Relaxed structures from a DFT study of the hcp Ru(0001) / 3.1 O atoms per nm² / CsCl-type RuAl(110) junction

They can include metastable forms and reference structures, such as a clean host or a free molecule. Learned potentials proposed many of the starting structures, and made any amorphous part.

The stack (Al39O3Ru114), relaxed in r2SCAN under constraints:
156
Lattice="7.231 0 0 2.4955 13.5281 0 0 0 33" pbc="T T F"
Ru 4.129 0.6 6.5
Ru 6.705 1.501 6.5
Ru 2.051 2.403 6.5
Ru 4.628 3.305 6.5
Ru 7.204 4.207 6.5
Ru 2.55 5.109 6.5
Ru 5.127 6.011 6.5
Ru 7.704 6.913 6.5
Ru 3.049 7.815 6.5
Ru 5.626 8.716 6.5
Ru 8.203 9.618 6.5
Ru 3.548 10.52 6.5
Ru 6.125 11.422 6.5
Ru 8.702 12.324 6.5
Ru 4.048 13.226 6.5
Ru 7.23 0.002 8.614
Ru 2.576 0.903 8.614
Ru 5.153 1.805 8.614
Ru 7.73 2.707 8.614
Ru 3.075 3.609 8.614
Ru 5.652 4.511 8.614
Ru 8.229 5.413 8.614
Ru 3.574 6.315 8.614
Ru 6.151 7.217 8.614
Ru 8.728 8.118 8.614
Ru 4.073 9.02 8.614
Ru 6.65 9.922 8.614
Ru 9.227 10.824 8.614
Ru 4.573 11.726 8.614
Ru 7.149 12.628 8.614
Ru 4.127 0.595 10.719
Ru 6.694 1.496 10.737
Ru 2.043 2.399 10.713
Ru 4.616 3.297 10.737
Ru 7.189 4.195 10.712
Ru 2.555 5.104 10.733
Ru 5.116 6.011 10.722
Ru 7.707 6.918 10.734
Ru 3.06 7.815 10.725
Ru 5.634 8.725 10.733
Ru 8.212 9.628 10.745
Ru 3.558 10.517 10.734
Ru 6.132 11.424 10.74
Ru 8.706 12.32 10.72
Ru 4.046 13.225 10.734
Ru 0.001 0.01 12.849
Ru 2.563 0.896 12.847
Ru 7.702 2.682 12.84
Ru 8.217 5.394 12.805
Ru 6.156 7.215 12.836
Ru 5.14 1.81 12.853
Ru 3.052 3.605 12.852
Ru 5.609 4.496 12.85
Ru 3.558 6.299 12.864
Ru 1.519 8.139 12.853
Ru 4.098 9.032 12.871
Ru 6.69 9.942 12.873
Ru 2.025 10.823 12.86
Ru 4.592 11.743 12.851
Ru 7.159 12.62 12.881
Ru 7.735 6.905 14.848
Ru 4.104 0.61 14.925
Ru 1.995 2.407 14.916
Ru 7.162 4.207 14.858
Ru 5.183 6.019 14.88
Ru 3.088 7.81 14.891
Ru 5.718 8.718 14.875
Ru 8.741 12.348 14.94
Ru 6.671 1.525 14.988
Ru 4.564 3.31 14.977
Ru 2.469 5.11 14.965
Ru 8.285 9.627 15.019
Ru 3.63 10.547 14.95
Ru 6.196 11.44 14.99
Ru 4.075 13.255 14.973
O 5.575 6.049 16.879
O 3.331 7.768 16.936
Ru 0.058 0.072 17.129
Ru 5.032 1.857 17.139
Ru 2.705 3.615 17.13
Ru 7.613 5.326 17.098
O 5.855 8.664 17.068
Al 4.182 9.313 17.148
Ru 2.22 11.008 17.093
Ru 4.842 11.961 17.147
Al 2.528 1.028 17.194
Al 7.456 2.763 17.187
Al 7.505 7.863 17.199
Al 7.319 12.886 17.178
Al 5.034 4.416 17.312
Ru 7.135 10.399 17.31
Al 2.703 6.187 17.371
Ru 3.709 0.212 19.31
Ru 1.334 1.912 19.292
Al 3.775 2.735 19.344
Ru 6.2 3.626 19.322
Al 1.371 4.445 19.334
Ru 6.124 8.726 19.321
Ru 3.693 10.387 19.313
Ru 8.551 12.04 19.306
Al 6.145 1.064 19.359
Ru 3.761 5.286 19.444
Al 6.167 6.151 19.376
Ru 1.309 6.996 19.381
Al 8.568 9.513 19.399
Al 3.766 12.922 19.368
Al 3.724 7.833 19.528
Al 6.087 11.259 19.456
Ru 0.08 0.227 21.48
Al 2.505 1.08 21.478
Ru 4.929 1.917 21.479
Al 7.358 2.758 21.483
Ru 2.535 3.613 21.485
Al 4.981 4.438 21.522
Ru 7.372 5.301 21.5
Al 2.539 6.166 21.536
Ru 4.971 6.977 21.517
Al 7.345 7.857 21.495
Ru 2.533 8.7 21.526
Al 4.955 9.522 21.498
Ru 7.36 10.377 21.497
Al 2.532 11.23 21.493
Ru 4.949 12.072 21.516
Al 7.379 12.914 21.503
Ru 3.699 0.227 23.619
Al 6.115 1.072 23.619
Ru 1.3 1.918 23.619
Al 3.715 2.763 23.619
Ru 6.131 3.609 23.619
Al 1.316 4.454 23.619
Ru 3.731 5.3 23.619
Al 6.147 6.145 23.619
Ru 1.332 6.991 23.619
Al 3.747 7.836 23.619
Ru 6.163 8.682 23.619
Al 8.579 9.527 23.619
Ru 3.763 10.373 23.619
Al 6.179 11.218 23.619
Ru 8.595 12.064 23.619
Al 3.779 12.909 23.619
Ru 0.084 0.227 25.75
Al 2.499 1.072 25.75
Ru 4.915 1.918 25.75
Al 7.331 2.763 25.75
Ru 2.515 3.609 25.75
Al 4.931 4.454 25.75
Ru 7.347 5.3 25.75
Al 2.531 6.145 25.75
Ru 4.947 6.991 25.75
Al 7.363 7.836 25.75
Ru 2.547 8.682 25.75
Al 4.963 9.527 25.75
Ru 7.379 10.373 25.75
Al 2.563 11.218 25.75
Ru 4.979 12.064 25.75
Al 7.395 12.909 25.75

The stack (Al40O3Ru115), relaxed in r2SCAN under constraints:
158
Lattice="7.231 0 0 2.4955 13.5281 0 0 0 33" pbc="T T F"
Ru 4.129 0.6 6.5
Ru 6.705 1.501 6.5
Ru 2.051 2.403 6.5
Ru 4.628 3.305 6.5
Ru 7.204 4.207 6.5
Ru 2.55 5.109 6.5
Ru 5.127 6.011 6.5
Ru 7.704 6.913 6.5
Ru 3.049 7.815 6.5
Ru 5.626 8.716 6.5
Ru 8.203 9.618 6.5
Ru 3.548 10.52 6.5
Ru 6.125 11.422 6.5
Ru 8.702 12.324 6.5
Ru 4.048 13.226 6.5
Ru 7.23 0.002 8.614
Ru 2.576 0.903 8.614
Ru 5.153 1.805 8.614
Ru 7.73 2.707 8.614
Ru 3.075 3.609 8.614
Ru 5.652 4.511 8.614
Ru 8.229 5.413 8.614
Ru 3.574 6.315 8.614
Ru 6.151 7.217 8.614
Ru 8.728 8.118 8.614
Ru 4.073 9.02 8.614
Ru 6.65 9.922 8.614
Ru 9.227 10.824 8.614
Ru 4.573 11.726 8.614
Ru 7.149 12.628 8.614
Ru 6.707 1.501 10.744
Ru 4.62 3.294 10.735
Ru 7.192 4.198 10.745
Ru 2.536 5.095 10.725
Ru 5.114 5.991 10.723
Ru 7.694 6.889 10.711
Ru 3.051 7.797 10.719
Ru 5.627 8.706 10.703
Ru 8.213 9.622 10.709
Ru 3.555 10.53 10.732
Ru 6.134 11.43 10.712
Ru 8.719 12.34 10.742
Ru 4.06 13.237 10.738
Ru 4.128 0.617 10.756
Ru 2.046 2.405 10.757
Ru 3.549 6.287 12.829
Ru 6.124 7.154 12.816
Ru 8.722 8.101 12.8
Ru 4.056 8.999 12.797
Ru 6.674 9.916 12.783
Ru 2.018 10.83 12.826
Ru 4.58 11.754 12.832
Ru 7.192 12.66 12.832
Ru 0.033 0.016 12.89
Ru 2.584 0.92 12.877
Ru 5.162 1.799 12.914
Ru 7.712 2.717 12.879
Ru 3.059 3.598 12.894
Ru 5.62 4.505 12.865
Ru 8.2 5.385 12.866
Ru 5.677 8.679 14.744
Ru 6.201 11.418 14.761
Ru 7.693 6.952 14.882
Ru 2.998 7.844 14.887
Ru 8.262 9.571 14.864
Ru 3.551 10.538 14.947
Ru 4.24 0.583 15.004
Ru 6.705 1.482 15.041
Ru 2.042 2.476 14.987
Ru 4.563 3.279 15.026
Ru 7.142 4.267 14.99
Ru 2.478 5.128 14.977
Ru 5.046 6.037 14.954
Ru 8.808 12.362 14.999
Ru 4.092 13.183 15.009
O 6.077 8.659 16.729
O 6.402 11.243 16.802
Al 5.1 10.085 17.039
Ru 2.902 9.173 17.099
Ru 3.143 1.592 17.178
Ru 0.763 3.198 17.183
Ru 5.601 4.817 17.181
Ru 3.116 6.571 17.167
Ru 3.126 11.767 17.233
Ru 8.048 13.479 17.239
Al 0.712 0.752 17.311
Al 5.574 2.377 17.319
Al 3.178 4.054 17.303
Al 7.959 5.681 17.27
Ru 7.996 8.144 17.296
Al 8.09 10.869 17.326
Al 5.534 12.746 17.335
Al 5.409 7.211 17.452
O 5.553 10.011 18.78
Ru 6.75 1.565 19.44
Ru 4.335 3.229 19.416
Ru 1.914 4.898 19.392
Ru 6.737 6.576 19.434
Ru 1.919 10.015 19.431
Ru 4.402 13.413 19.435
Al 4.322 0.724 19.464
Al 1.931 2.398 19.453
Al 6.744 4.064 19.45
Al 4.314 5.75 19.46
Al 1.937 7.424 19.461
Ru 4.262 8.316 19.461
Al 9.194 12.581 19.485
Al 6.872 9.045 19.568
Al 4.222 10.967 19.564
Ru 6.829 11.753 19.575
Al 0.681 0.705 21.599
Ru 3.101 1.554 21.596
Al 5.519 2.387 21.589
Ru 0.704 3.23 21.594
Al 3.119 4.084 21.58
Ru 5.535 4.913 21.59
Al 7.956 5.752 21.592
Ru 3.132 6.613 21.577
Al 5.549 7.442 21.599
Ru 7.964 8.288 21.624
Al 3.122 9.155 21.611
Al 7.971 10.833 21.643
Ru 3.14 11.699 21.627
Al 5.555 12.55 21.628
Ru 7.987 13.387 21.603
Ru 5.544 9.986 21.665
Al 4.297 0.698 23.727
Ru 6.712 1.544 23.727
Al 1.897 2.389 23.727
Ru 4.313 3.235 23.727
Al 6.728 4.08 23.727
Ru 1.913 4.926 23.727
Al 4.329 5.771 23.727
Ru 6.744 6.617 23.727
Al 1.929 7.462 23.727
Ru 4.345 8.308 23.727
Al 6.76 9.153 23.727
Ru 1.945 9.999 23.727
Al 4.361 10.844 23.727
Ru 6.776 11.69 23.727
Al 9.192 12.535 23.727
Ru 4.377 13.381 23.727
Al 0.681 0.698 25.859
Ru 3.097 1.544 25.859
Al 5.513 2.389 25.859
Ru 0.697 3.235 25.859
Al 3.113 4.08 25.859
Ru 5.528 4.926 25.859
Al 7.944 5.771 25.859
Ru 3.129 6.617 25.859
Al 5.544 7.462 25.859
Ru 7.96 8.308 25.859
Al 3.145 9.153 25.859
Ru 5.56 9.999 25.859
Al 7.976 10.844 25.859
Ru 3.161 11.69 25.859
Al 5.576 12.535 25.859
Ru 7.992 13.381 25.859

The stack (Al39O3Ru113), relaxed in r2SCAN under constraints:
155
Lattice="7.231 0 0 2.4955 13.5281 0 0 0 33" pbc="T T F"
Ru 4.129 0.6 6.5
Ru 6.705 1.501 6.5
Ru 2.051 2.403 6.5
Ru 4.628 3.305 6.5
Ru 7.204 4.207 6.5
Ru 2.55 5.109 6.5
Ru 5.127 6.011 6.5
Ru 7.704 6.913 6.5
Ru 3.049 7.815 6.5
Ru 5.626 8.716 6.5
Ru 8.203 9.618 6.5
Ru 3.548 10.52 6.5
Ru 6.125 11.422 6.5
Ru 8.702 12.324 6.5
Ru 4.048 13.226 6.5
Ru 7.23 0.002 8.614
Ru 2.576 0.903 8.614
Ru 5.153 1.805 8.614
Ru 7.73 2.707 8.614
Ru 3.075 3.609 8.614
Ru 5.652 4.511 8.614
Ru 8.229 5.413 8.614
Ru 3.574 6.315 8.614
Ru 6.151 7.217 8.614
Ru 8.728 8.118 8.614
Ru 4.073 9.02 8.614
Ru 6.65 9.922 8.614
Ru 9.227 10.824 8.614
Ru 4.573 11.726 8.614
Ru 7.149 12.628 8.614
Ru 4.134 0.605 10.723
Ru 6.71 1.512 10.727
Ru 2.046 2.41 10.723
Ru 4.618 3.311 10.739
Ru 7.195 4.211 10.721
Ru 2.541 5.107 10.732
Ru 5.102 6.001 10.719
Ru 7.699 6.908 10.725
Ru 3.034 7.808 10.732
Ru 5.623 8.713 10.734
Ru 8.211 9.609 10.72
Ru 3.563 10.514 10.723
Ru 6.146 11.435 10.723
Ru 8.717 12.327 10.728
Ru 4.062 13.242 10.731
Ru 0.036 0.017 12.83
Ru 5.157 1.812 12.834
Ru 6.129 7.195 12.816
Ru 4.056 8.97 12.84
Ru 6.662 9.946 12.808
Ru 2.039 10.832 12.834
Ru 4.636 11.777 12.807
Ru 2.589 0.915 12.863
Ru 7.701 2.712 12.883
Ru 3.059 3.607 12.867
Ru 5.605 4.499 12.858
Ru 8.2 5.419 12.861
Ru 3.506 6.333 12.874
Ru 1.507 8.067 12.857
Ru 7.2 12.648 12.85
Ru 5.697 8.689 14.846
Ru 8.266 9.615 14.807
Ru 3.691 10.62 14.803
Ru 4.171 0.601 14.947
Ru 2.033 2.414 14.934
Ru 7.101 4.211 14.937
Ru 5.054 6.031 14.928
Ru 6.23 11.426 14.862
Ru 8.829 12.342 14.921
Ru 4.112 13.24 14.943
Ru 6.711 1.507 14.964
Ru 4.568 3.284 15.018
Ru 2.438 5.046 15.008
Ru 7.614 6.871 14.996
Al 3.461 8.502 16.202
O 1.774 9.389 16.769
O 6.521 11.332 16.923
Ru 0.314 0.156 17.135
Ru 5.241 1.905 17.148
Ru 5.383 4.597 17.063
Ru 8.04 5.351 17.138
Ru 3.318 6.207 17.11
Ru 5.812 7.19 17.106
O 4.032 10.166 17.07
Al 2.791 0.978 17.155
Al 7.702 2.766 17.161
Ru 3.021 3.629 17.157
Al 2.479 11.095 17.169
Al 7.54 12.791 17.184
Al 5.791 9.767 17.253
Al 8.16 7.922 17.358
Ru 4.15 0.253 19.324
Ru 1.759 1.942 19.259
Ru 6.599 3.669 19.262
Ru 4.277 5.328 19.296
Al 6.737 6.172 19.344
Al 4.299 7.871 19.292
Ru 9.053 12.097 19.305
Al 4.228 12.956 19.345
Al 6.575 1.136 19.367
Al 4.196 2.786 19.378
Al 1.814 4.464 19.38
Ru 1.951 7.002 19.36
Ru 6.682 8.717 19.359
Ru 4.223 10.413 19.369
Al 1.808 9.564 19.532
Al 6.671 11.249 19.467
Ru 0.564 0.265 21.485
Al 2.968 1.111 21.476
Ru 5.409 1.952 21.485
Al 0.598 2.793 21.466
Ru 3.022 3.647 21.47
Al 5.455 4.468 21.496
Ru 7.85 5.329 21.482
Al 3.039 6.17 21.523
Ru 5.445 7.001 21.458
Al 7.876 7.867 21.515
Ru 3.075 8.703 21.505
Al 5.46 9.562 21.495
Ru 7.864 10.41 21.544
Al 3.039 11.255 21.492
Ru 5.439 12.1 21.494
Al 7.863 12.941 21.494
Ru 4.194 0.258 23.612
Al 6.61 1.103 23.612
Ru 1.794 1.949 23.612
Al 4.21 2.794 23.612
Ru 6.625 3.64 23.612
Al 1.81 4.485 23.612
Ru 4.226 5.331 23.612
Al 6.641 6.176 23.612
Ru 1.826 7.022 23.612
Al 4.242 7.867 23.612
Ru 6.657 8.713 23.612
Al 1.842 9.558 23.612
Ru 4.258 10.404 23.612
Al 6.673 11.249 23.612
Ru 9.089 12.095 23.612
Al 4.274 12.94 23.612
Ru 0.578 0.258 25.743
Al 2.994 1.103 25.743
Ru 5.41 1.949 25.743
Al 0.594 2.794 25.743
Ru 3.01 3.64 25.743
Al 5.426 4.485 25.743
Ru 7.841 5.331 25.743
Al 3.026 6.176 25.743
Ru 5.442 7.022 25.743
Al 7.857 7.867 25.743
Ru 3.042 8.713 25.743
Al 5.458 9.558 25.743
Ru 7.873 10.404 25.743
Al 3.058 11.249 25.743
Ru 5.474 12.095 25.743
Al 7.889 12.94 25.743

The stack (Al38O3Ru113), relaxed in r2SCAN under constraints:
154
Lattice="7.231 0 0 2.4955 13.5281 0 0 0 33" pbc="T T F"
Ru 4.129 0.6 6.5
Ru 6.705 1.501 6.5
Ru 2.051 2.403 6.5
Ru 4.628 3.305 6.5
Ru 7.204 4.207 6.5
Ru 2.55 5.109 6.5
Ru 5.127 6.011 6.5
Ru 7.704 6.913 6.5
Ru 3.049 7.815 6.5
Ru 5.626 8.716 6.5
Ru 8.203 9.618 6.5
Ru 3.548 10.52 6.5
Ru 6.125 11.422 6.5
Ru 8.702 12.324 6.5
Ru 4.048 13.226 6.5
Ru 7.23 0.002 8.614
Ru 2.576 0.903 8.614
Ru 5.153 1.805 8.614
Ru 7.73 2.707 8.614
Ru 3.075 3.609 8.614
Ru 5.652 4.511 8.614
Ru 8.229 5.413 8.614
Ru 3.574 6.315 8.614
Ru 6.151 7.217 8.614
Ru 8.728 8.118 8.614
Ru 4.073 9.02 8.614
Ru 6.65 9.922 8.614
Ru 9.227 10.824 8.614
Ru 4.573 11.726 8.614
Ru 7.149 12.628 8.614
Ru 4.133 0.601 10.717
Ru 6.694 1.502 10.72
Ru 2.058 2.411 10.731
Ru 4.633 3.309 10.728
Ru 7.217 4.215 10.74
Ru 2.558 5.113 10.743
Ru 5.139 6.008 10.737
Ru 7.718 6.917 10.738
Ru 3.053 7.817 10.737
Ru 5.628 8.727 10.723
Ru 8.199 9.618 10.731
Ru 3.539 10.525 10.729
Ru 6.116 11.418 10.712
Ru 8.694 12.321 10.727
Ru 4.028 13.215 10.715
Ru 2.567 0.885 12.796
Ru 0.507 2.696 12.828
Ru 6.18 7.235 12.829
Ru 4.089 9.028 12.845
Ru 7.121 12.623 12.834
Ru 5.136 1.797 12.874
Ru 3.1 3.622 12.873
Ru 5.683 4.508 12.86
Ru 1.024 5.442 12.883
Ru 3.605 6.321 12.857
Ru 1.504 8.111 12.874
Ru 6.63 9.914 12.866
Ru 9.214 10.83 12.857
Ru 4.532 11.724 12.861
Ru 9.685 13.525 12.861
Ru 6.713 1.506 14.91
Ru 2.061 2.348 14.865
Ru 4.687 3.335 14.912
Ru 7.312 4.185 14.881
Ru 2.607 5.143 14.929
Ru 5.242 6.032 14.919
Ru 7.714 6.955 14.934
Ru 8.179 9.603 14.944
Ru 6.067 11.419 14.92
Ru 3.997 13.247 14.92
Ru 4.062 0.586 14.958
Ru 3.092 7.815 14.951
Ru 5.64 8.706 14.96
Ru 3.494 10.534 14.986
Ru 8.608 12.307 14.976
O 5.005 3.396 17.032
Ru 4.357 11.839 17.032
Ru 9.584 13.491 17.013
Ru 2.412 0.883 17.09
Al 4.944 1.638 17.097
Al 2.02 3.488 17.113
O 7.595 4.105 17.071
Al 6.024 4.874 17.127
O 2.833 5.09 17.118
Al 3.968 6.526 17.109
Al 1.734 8.272 17.115
Ru 4.18 9.186 17.12
Al 6.659 9.987 17.109
Ru 9.203 10.93 17.119
Ru 7.018 12.594 17.09
Al 0.654 1.604 19.217
Ru 3.028 2.383 19.199
Al 3.028 4.976 19.201
Ru 3.098 7.538 19.24
Ru 7.937 9.205 19.218
Ru 5.548 10.891 19.199
Ru 3.207 12.593 19.245
Ru 5.571 0.736 19.262
Ru 7.812 4.154 19.282
Ru 5.444 5.863 19.298
Al 7.889 6.695 19.335
Al 5.523 8.394 19.274
Al 3.133 10.067 19.334
Al 7.985 11.728 19.333
Al 5.665 13.368 19.322
Al 5.408 3.279 19.35
Ru 1.863 0.753 21.37
Al 4.288 1.612 21.415
Ru 6.704 2.459 21.405
Al 1.873 3.289 21.392
Ru 4.266 4.155 21.388
Al 6.693 4.993 21.433
Ru 1.878 5.812 21.388
Al 4.27 6.696 21.44
Ru 6.711 7.534 21.404
Al 1.899 8.363 21.412
Ru 4.339 9.222 21.411
Al 6.753 10.059 21.404
Ru 9.18 10.915 21.41
Al 4.38 11.741 21.419
Ru 6.777 12.594 21.42
Al 9.186 13.452 21.435
Ru 5.477 0.76 23.525
Al 0.662 1.605 23.525
Ru 3.078 2.451 23.525
Al 5.493 3.296 23.525
Ru 7.909 4.142 23.525
Al 3.094 4.987 23.525
Ru 5.509 5.833 23.525
Al 7.925 6.678 23.525
Ru 3.11 7.524 23.525
Al 5.525 8.369 23.525
Ru 7.941 9.215 23.525
Al 3.126 10.06 23.525
Ru 5.541 10.906 23.525
Al 7.957 11.751 23.525
Ru 3.142 12.597 23.525
Al 5.557 13.442 23.525
Ru 1.862 0.76 25.657
Al 4.278 1.605 25.657
Ru 6.693 2.451 25.657
Al 1.878 3.296 25.657
Ru 4.294 4.142 25.657
Al 6.709 4.987 25.657
Ru 1.894 5.833 25.657
Al 4.31 6.678 25.657
Ru 6.725 7.524 25.657
Al 1.91 8.369 25.657
Ru 4.325 9.215 25.657
Al 6.741 10.06 25.657
Ru 9.157 10.906 25.657
Al 4.341 11.751 25.657
Ru 6.757 12.597 25.657
Al 9.173 13.442 25.657

One of the parted halves (Al7O3Ru82), relaxed in r2SCAN with the first 30 atoms held:
92
Lattice="7.231 0 0 2.4955 13.5281 0 0 0 33" pbc="T T F"
Ru 4.129 0.6 6.5
Ru 6.705 1.501 6.5
Ru 2.051 2.403 6.5
Ru 4.628 3.305 6.5
Ru 7.204 4.207 6.5
Ru 2.55 5.109 6.5
Ru 5.127 6.011 6.5
Ru 7.704 6.913 6.5
Ru 3.049 7.815 6.5
Ru 5.626 8.716 6.5
Ru 8.203 9.618 6.5
Ru 3.548 10.52 6.5
Ru 6.125 11.422 6.5
Ru 8.702 12.324 6.5
Ru 4.048 13.226 6.5
Ru 7.23 0.002 8.614
Ru 2.576 0.903 8.614
Ru 5.153 1.805 8.614
Ru 7.73 2.707 8.614
Ru 3.075 3.609 8.614
Ru 5.652 4.511 8.614
Ru 8.229 5.413 8.614
Ru 3.574 6.315 8.614
Ru 6.151 7.217 8.614
Ru 8.728 8.118 8.614
Ru 4.073 9.02 8.614
Ru 6.65 9.922 8.614
Ru 9.227 10.824 8.614
Ru 4.573 11.726 8.614
Ru 7.149 12.628 8.614
Ru 4.131 0.605 10.719
Ru 6.706 1.506 10.742
Ru 2.046 2.408 10.725
Ru 4.636 3.31 10.74
Ru 7.202 4.21 10.738
Ru 2.552 5.108 10.739
Ru 5.127 6.008 10.74
Ru 7.702 6.913 10.731
Ru 3.048 7.815 10.719
Ru 5.627 8.714 10.716
Ru 8.201 9.62 10.728
Ru 3.545 10.522 10.706
Ru 6.12 11.424 10.712
Ru 8.701 12.325 10.711
Ru 4.044 13.222 10.724
Ru 0.002 0.004 12.845
Ru 2.564 0.905 12.831
Ru 8.719 8.124 12.837
Ru 4.064 9.023 12.824
Ru 6.647 9.935 12.827
Ru 9.219 10.816 12.845
Ru 4.566 11.732 12.842
Ru 7.145 12.626 12.832
Ru 5.154 1.81 12.852
Ru 7.719 2.717 12.881
Ru 3.101 3.596 12.876
Ru 5.655 4.513 12.874
Ru 1.003 5.402 12.869
Ru 3.584 6.315 12.865
Ru 6.152 7.214 12.861
Ru 4.083 0.556 14.921
Ru 6.736 1.493 14.948
Ru 2.04 2.412 14.907
Ru 2.595 5.073 14.912
Ru 7.714 6.91 14.925
Ru 3.027 7.83 14.926
Ru 5.61 8.752 14.899
Ru 6.133 11.45 14.934
Ru 8.684 12.317 14.918
Ru 4.629 3.332 14.982
Ru 7.204 4.245 14.974
Ru 5.135 5.99 14.968
Ru 8.199 9.6 14.971
Ru 3.558 10.514 14.951
Ru 4.068 13.222 14.955
Ru 5.037 1.423 16.97
Al 6.217 7.464 17.038
Ru 8.736 8.185 17.049
Ru 4.048 9.121 17.023
Ru 6.659 9.947 17.001
Ru 2.056 10.768 16.994
Ru 4.549 11.645 17.025
Ru 9.612 13.377 17.019
Al 3.661 6.519 17.081
Al 2.463 0.7 17.212
Al 7.447 2.578 17.205
Al 3.285 3.407 17.222
Al 1.149 5.63 17.198
Al 7.122 12.436 17.229
O 7.262 4.308 17.328
O 1.916 2.338 17.831
O 2.818 5.061 17.824

One of the parted halves (Al7O2Ru82), relaxed in r2SCAN with the first 30 atoms held:
91
Lattice="7.231 0 0 2.4955 13.5281 0 0 0 33" pbc="T T F"
Ru 4.129 0.6 6.5
Ru 6.705 1.501 6.5
Ru 2.051 2.403 6.5
Ru 4.628 3.305 6.5
Ru 7.204 4.207 6.5
Ru 2.55 5.109 6.5
Ru 5.127 6.011 6.5
Ru 7.704 6.913 6.5
Ru 3.049 7.815 6.5
Ru 5.626 8.716 6.5
Ru 8.203 9.618 6.5
Ru 3.548 10.52 6.5
Ru 6.125 11.422 6.5
Ru 8.702 12.324 6.5
Ru 4.048 13.226 6.5
Ru 7.23 0.002 8.614
Ru 2.576 0.903 8.614
Ru 5.153 1.805 8.614
Ru 7.73 2.707 8.614
Ru 3.075 3.609 8.614
Ru 5.652 4.511 8.614
Ru 8.229 5.413 8.614
Ru 3.574 6.315 8.614
Ru 6.151 7.217 8.614
Ru 8.728 8.118 8.614
Ru 4.073 9.02 8.614
Ru 6.65 9.922 8.614
Ru 9.227 10.824 8.614
Ru 4.573 11.726 8.614
Ru 7.149 12.628 8.614
Ru 4.131 0.605 10.716
Ru 6.706 1.506 10.74
Ru 2.047 2.408 10.722
Ru 4.639 3.31 10.739
Ru 7.203 4.21 10.74
Ru 2.555 5.11 10.74
Ru 5.127 6.008 10.737
Ru 7.704 6.913 10.733
Ru 3.048 7.815 10.719
Ru 5.627 8.713 10.716
Ru 8.201 9.621 10.729
Ru 3.547 10.521 10.707
Ru 6.12 11.424 10.712
Ru 8.7 12.322 10.71
Ru 4.046 13.222 10.722
Ru 2.568 0.902 12.837
Ru 5.15 1.812 12.845
Ru 8.721 8.127 12.839
Ru 4.068 9.024 12.825
Ru 6.645 9.935 12.831
Ru 9.22 10.815 12.843
Ru 4.566 11.732 12.843
Ru 7.145 12.628 12.833
Ru 2.501 13.526 12.837
Ru 7.722 2.722 12.872
Ru 3.108 3.591 12.871
Ru 5.66 4.518 12.869
Ru 1 5.397 12.864
Ru 3.595 6.321 12.876
Ru 6.144 7.209 12.858
Ru 4.087 0.557 14.926
Ru 6.72 1.465 14.914
Ru 2.055 2.401 14.9
Ru 2.617 5.07 14.899
Ru 7.709 6.933 14.91
Ru 3.028 7.836 14.93
Ru 5.61 8.747 14.908
Ru 6.127 11.454 14.932
Ru 8.687 12.318 14.916
Ru 4.636 3.341 14.996
Ru 7.24 4.242 15.03
Ru 5.144 5.983 14.995
Ru 8.199 9.605 14.97
Ru 3.558 10.516 14.954
Ru 4.063 13.228 14.957
Ru 5.029 1.483 16.985
Al 7.423 2.657 17.034
Al 1.062 5.566 17.025
Ru 8.712 8.203 17.045
Ru 4.043 9.126 17.029
Ru 6.651 9.949 17
Ru 2.047 10.778 16.991
Ru 4.539 11.661 17.027
Ru 9.596 13.389 17.01
Al 3.598 6.525 17.086
Al 6.203 7.438 17.062
Al 2.435 0.747 17.216
Al 3.228 3.417 17.219
Al 7.108 12.467 17.211
O 1.821 2.393 17.836
O 2.714 5.068 17.799

One of the parted halves (Al32ORu32), relaxed in r2SCAN with the first 32 atoms held:
65
Lattice="7.231 0 0 2.4955 13.5281 0 0 0 33" pbc="T T F"
Al 5.492 0.833 23.651
Ru 0.676 1.678 23.651
Al 3.092 2.524 23.651
Ru 5.507 3.369 23.651
Al 7.923 4.215 23.651
Ru 3.108 5.06 23.651
Al 5.523 5.906 23.651
Ru 7.939 6.751 23.651
Al 3.124 7.597 23.651
Ru 5.539 8.442 23.651
Al 7.955 9.288 23.651
Ru 3.14 10.133 23.651
Al 5.555 10.979 23.651
Ru 7.971 11.824 23.651
Al 3.156 12.67 23.651
Ru 5.571 13.515 23.651
Al 1.876 0.833 25.783
Ru 4.292 1.678 25.783
Al 6.707 2.524 25.783
Ru 1.892 3.369 25.783
Al 4.308 4.215 25.783
Ru 6.723 5.06 25.783
Al 1.908 5.906 25.783
Ru 4.324 6.751 25.783
Al 6.739 7.597 25.783
Ru 1.924 8.442 25.783
Al 4.34 9.288 25.783
Ru 6.755 10.133 25.783
Al 9.171 10.979 25.783
Ru 4.356 11.824 25.783
Al 6.771 12.67 25.783
Ru 9.187 13.515 25.783
O 4.291 1.678 18.365
Al 5.553 0.78 19.319
Al 3.029 2.577 19.319
Ru 3.092 0.002 19.434
Ru 0.676 1.678 19.437
Ru 5.491 3.354 19.433
Al 7.884 4.21 19.44
Ru 3.076 5.08 19.428
Ru 7.94 6.756 19.412
Al 3.126 7.607 19.438
Ru 5.54 8.442 19.416
Al 7.953 9.278 19.438
Ru 3.139 10.128 19.412
Ru 8.002 11.805 19.429
Al 3.194 12.674 19.44
Al 5.518 5.882 19.452
Al 5.561 11.001 19.451
Al 1.872 0.821 21.547
Ru 4.291 1.678 21.52
Al 6.711 2.535 21.547
Ru 1.905 3.365 21.534
Al 4.318 4.221 21.541
Ru 6.729 5.067 21.542
Ru 4.325 6.755 21.546
Al 6.74 7.596 21.545
Ru 1.923 8.441 21.547
Al 4.338 9.288 21.544
Ru 6.753 10.129 21.546
Ru 4.349 11.817 21.542
Al 6.76 12.662 21.542
Ru 9.173 13.519 21.534
Al 1.907 5.906 21.552
Al 9.172 10.977 21.552
